Relaxed surfaces of Ga7AlSb8 (F-43m)

Miller indices refer to the conventional cell with roughly a = 12.4 Å. A slab's termination, or an adsorbate's site, needn't be the most stable one. Unless it was free, the lattice is the bulk crystal's, which may come from another functional.

A (110) slab (2 Al, 14 Ga and 16 Sb atoms), relaxed in r2SCAN+rVV10 with the first 16 atoms held:
32
Lattice="8.6425 0 0 0 12.2223 0 0 0 20.7683" pbc="T T F"
Sb 0 1.527 9.3
Sb 4.321 1.532 9.294
Ga 2.162 3.056 9.299
Ga 6.48 3.056 9.299
Sb 0 7.643 9.307
Sb 4.321 7.639 9.301
Ga 2.159 9.167 9.302
Ga 6.483 9.167 9.302
Al 4.321 0 11.461
Sb 2.161 4.584 11.461
Sb 6.481 4.584 11.461
Ga 0 6.113 11.461
Ga 4.321 6.111 11.461
Sb 2.154 10.69 11.461
Sb 6.488 10.69 11.461
Ga 0 12.22 11.461
Sb 2.173 4.304 6.914
Sb 6.47 4.304 6.914
Sb 2.16 10.424 6.923
Sb 6.483 10.424 6.923
Ga 4.321 5.613 7.641
Ga 0 11.721 7.648
Ga 4.321 11.725 7.645
Al 0 5.598 7.653
Ga 2.159 2.553 13.11
Ga 6.484 2.553 13.11
Ga 2.155 8.66 13.112
Ga 6.488 8.66 13.112
Sb 0 1.255 13.839
Sb 4.321 1.271 13.848
Sb 0 7.36 13.848
Sb 4.321 7.371 13.836

A (110) slab (2 Al, 14 Ga and 16 Sb atoms), relaxed in r2SCAN+rVV10 with the first 16 atoms held:
32
Lattice="8.6425 0 0 0 12.2223 0 0 0 20.7683" pbc="T T F"
Sb 2.173 4.304 5.664
Sb 6.47 4.304 5.664
Sb 2.16 10.424 5.673
Sb 6.483 10.424 5.673
Al 0 5.598 6.403
Ga 4.321 5.613 6.391
Ga 0 11.721 6.398
Ga 4.321 11.725 6.395
Sb 4.321 1.532 8.044
Ga 2.162 3.056 8.049
Ga 6.48 3.056 8.049
Sb 0 1.527 8.05
Sb 0 7.643 8.057
Sb 4.321 7.639 8.051
Ga 2.159 9.167 8.052
Ga 6.483 9.167 8.052
Sb 2.161 4.606 10.207
Sb 6.481 4.606 10.207
Sb 2.158 10.711 10.213
Sb 6.485 10.711 10.213
Ga 0 0.039 10.287
Al 4.321 0.058 10.311
Ga 0 6.158 10.294
Ga 4.321 6.159 10.29
Ga 2.158 2.602 11.884
Ga 6.485 2.602 11.884
Ga 2.154 8.705 11.889
Ga 6.488 8.705 11.889
Sb 0 1.308 12.642
Sb 4.321 7.424 12.645
Sb 4.321 1.338 12.67
Sb 0 7.412 12.656

A (110) slab with O added as an adsorbate (2 Al, 14 Ga, 1 O and 16 Sb atoms), relaxed in r2SCAN+rVV10 with the first 16 atoms held:
33
Lattice="8.6425 0 0 0 12.2223 0 0 0 20.7683" pbc="T T F"
Sb 0 1.255 5.679
Sb 4.321 1.271 5.671
Sb 0 7.36 5.671
Sb 4.321 7.371 5.682
Ga 2.159 2.553 6.409
Ga 6.484 2.553 6.409
Ga 2.155 8.66 6.406
Ga 6.488 8.66 6.406
Al 4.321 0 8.057
Sb 2.161 4.584 8.057
Sb 6.481 4.584 8.057
Ga 0 6.113 8.057
Ga 4.321 6.111 8.057
Sb 2.154 10.69 8.057
Sb 6.488 10.69 8.057
Ga 0 12.22 8.057
Sb 8.596 1.548 10.202
Sb 4.297 1.558 10.227
Sb 0.058 7.717 10.152
Ga 2.111 3.078 10.268
Ga 6.447 3.141 10.327
Sb 4.341 7.606 10.259
Ga 2.226 9.224 10.278
Ga 6.503 9.198 10.31
Ga 4.086 5.543 11.879
Ga 4.306 11.765 11.89
Ga 8.629 11.763 11.875
Al 0.155 5.929 12.04
Sb 2.147 10.474 12.64
Sb 1.999 4.226 12.678
Sb 6.472 10.481 12.651
Sb 6.138 4.197 12.781
O 7.31 5.797 12.831

A (110) slab with S added as an adsorbate (2 Al, 14 Ga, 1 S and 16 Sb atoms), relaxed in r2SCAN+rVV10 with the first 16 atoms held:
33
Lattice="8.6425 0 0 0 12.2223 0 0 0 20.7683" pbc="T T F"
Sb 0 1.255 5.679
Sb 4.321 1.271 5.671
Sb 0 7.36 5.671
Sb 4.321 7.371 5.682
Ga 2.159 2.553 6.409
Ga 6.484 2.553 6.409
Ga 2.155 8.66 6.406
Ga 6.488 8.66 6.406
Al 4.321 0 8.057
Sb 2.161 4.584 8.057
Sb 6.481 4.584 8.057
Ga 0 6.113 8.057
Ga 4.321 6.111 8.057
Sb 2.154 10.69 8.057
Sb 6.488 10.69 8.057
Ga 0 12.22 8.057
Sb 0.016 1.536 10.208
Sb 4.352 1.586 10.243
Sb 0.008 7.671 10.168
Ga 2.152 3.091 10.282
Ga 6.543 3.154 10.3
Sb 4.319 7.577 10.27
Ga 2.193 9.188 10.282
Ga 6.481 9.186 10.307
Ga 3.976 5.486 11.859
Ga 0.011 11.743 11.877
Ga 4.339 11.767 11.884
Al 8.593 5.936 12.123
Sb 2.178 10.466 12.63
Sb 1.85 4.238 12.683
Sb 6.492 10.468 12.651
Sb 5.988 4.044 12.781
S 6.943 6.222 13.507

A (110) slab with S added as an adsorbate (2 Al, 14 Ga, 1 S and 16 Sb atoms), relaxed in r2SCAN+rVV10 with the first 16 atoms held:
33
Lattice="8.6425 0 0 0 12.2223 0 0 0 20.7683" pbc="T T F"
Sb 0 1.255 5.679
Sb 4.321 1.271 5.671
Sb 0 7.36 5.671
Sb 4.321 7.371 5.682
Ga 2.159 2.553 6.409
Ga 6.484 2.553 6.409
Ga 2.155 8.66 6.406
Ga 6.488 8.66 6.406
Al 4.321 0 8.057
Sb 2.161 4.584 8.057
Sb 6.481 4.584 8.057
Ga 0 6.113 8.057
Ga 4.321 6.111 8.057
Sb 2.154 10.69 8.057
Sb 6.488 10.69 8.057
Ga 0 12.22 8.057
Sb 4.307 1.55 10.215
Sb 8.627 1.574 10.231
Sb 4.313 7.698 10.151
Ga 2.167 3.115 10.305
Ga 6.444 3.142 10.292
Sb 8.64 7.564 10.273
Ga 2.114 9.191 10.282
Ga 6.5 9.19 10.305
Al 0.295 5.469 11.9
Ga 4.314 11.754 11.876
Ga 8.635 11.765 11.881
Ga 4.31 5.998 12.111
Sb 2.15 10.465 12.632
Sb 6.478 10.473 12.646
Sb 2.482 4.273 12.718
Sb 6.943 3.969 12.787
S 6.094 6.232 13.407

A (110) slab with S added as an adsorbate (2 Al, 14 Ga, 1 S and 16 Sb atoms), relaxed in r2SCAN+rVV10 with the first 16 atoms held:
33
Lattice="8.6425 0 0 0 12.2223 0 0 0 20.7683" pbc="T T F"
Sb 2.173 4.304 5.664
Sb 6.47 4.304 5.664
Sb 2.16 10.424 5.673
Sb 6.483 10.424 5.673
Al 0 5.598 6.403
Ga 4.321 5.613 6.391
Ga 0 11.721 6.398
Ga 4.321 11.725 6.395
Sb 4.321 1.532 8.044
Ga 2.162 3.056 8.049
Ga 6.48 3.056 8.049
Sb 0 1.527 8.05
Sb 0 7.643 8.057
Sb 4.321 7.639 8.051
Ga 2.159 9.167 8.052
Ga 6.483 9.167 8.052
Sb 2.209 4.535 10.207
Sb 6.507 4.623 10.173
Sb 2.092 10.701 10.205
Sb 6.506 10.733 10.235
Al 4.285 12.208 10.249
Ga 8.63 0.134 10.349
Ga 0.063 6.126 10.277
Ga 4.329 6.142 10.269
Ga 2.148 8.691 11.879
Ga 6.483 8.689 11.87
Ga 2.178 2.82 12.23
Ga 6.528 2.965 12.198
S 3.623 0.716 12.288
Sb 4.318 7.404 12.623
Sb 8.639 7.386 12.633
Sb 8.607 1.388 12.723
Sb 4.37 2.627 13.758

A (110) slab (2 Al, 14 Ga and 16 Sb atoms), relaxed in r2SCAN+rVV10 with the first 16 atoms held:
32
Lattice="8.6425 0 0 0 12.2223 0 0 0 20.7683" pbc="T T F"
Sb 0 1.255 5.679
Sb 4.321 1.271 5.671
Sb 0 7.36 5.671
Sb 4.321 7.371 5.682
Ga 2.159 2.553 6.409
Ga 6.484 2.553 6.409
Ga 2.155 8.66 6.406
Ga 6.488 8.66 6.406
Al 4.321 0 8.057
Sb 2.161 4.584 8.057
Sb 6.481 4.584 8.057
Ga 0 6.113 8.057
Ga 4.321 6.111 8.057
Sb 2.154 10.69 8.057
Sb 6.488 10.69 8.057
Ga 0 12.22 8.057
Sb 0.014 1.551 10.214
Sb 4.337 1.557 10.222
Sb 4.311 7.661 10.213
Sb 8.635 7.659 10.218
Ga 2.173 3.104 10.297
Ga 6.502 3.109 10.302
Ga 2.15 9.209 10.291
Ga 6.476 9.207 10.292
Al 8.639 5.639 11.9
Ga 4.314 5.662 11.9
Ga 0.002 11.766 11.888
Ga 4.325 11.769 11.89
Sb 2.162 10.481 12.643
Sb 6.484 10.479 12.643
Sb 2.175 4.357 12.66
Sb 6.464 4.359 12.662
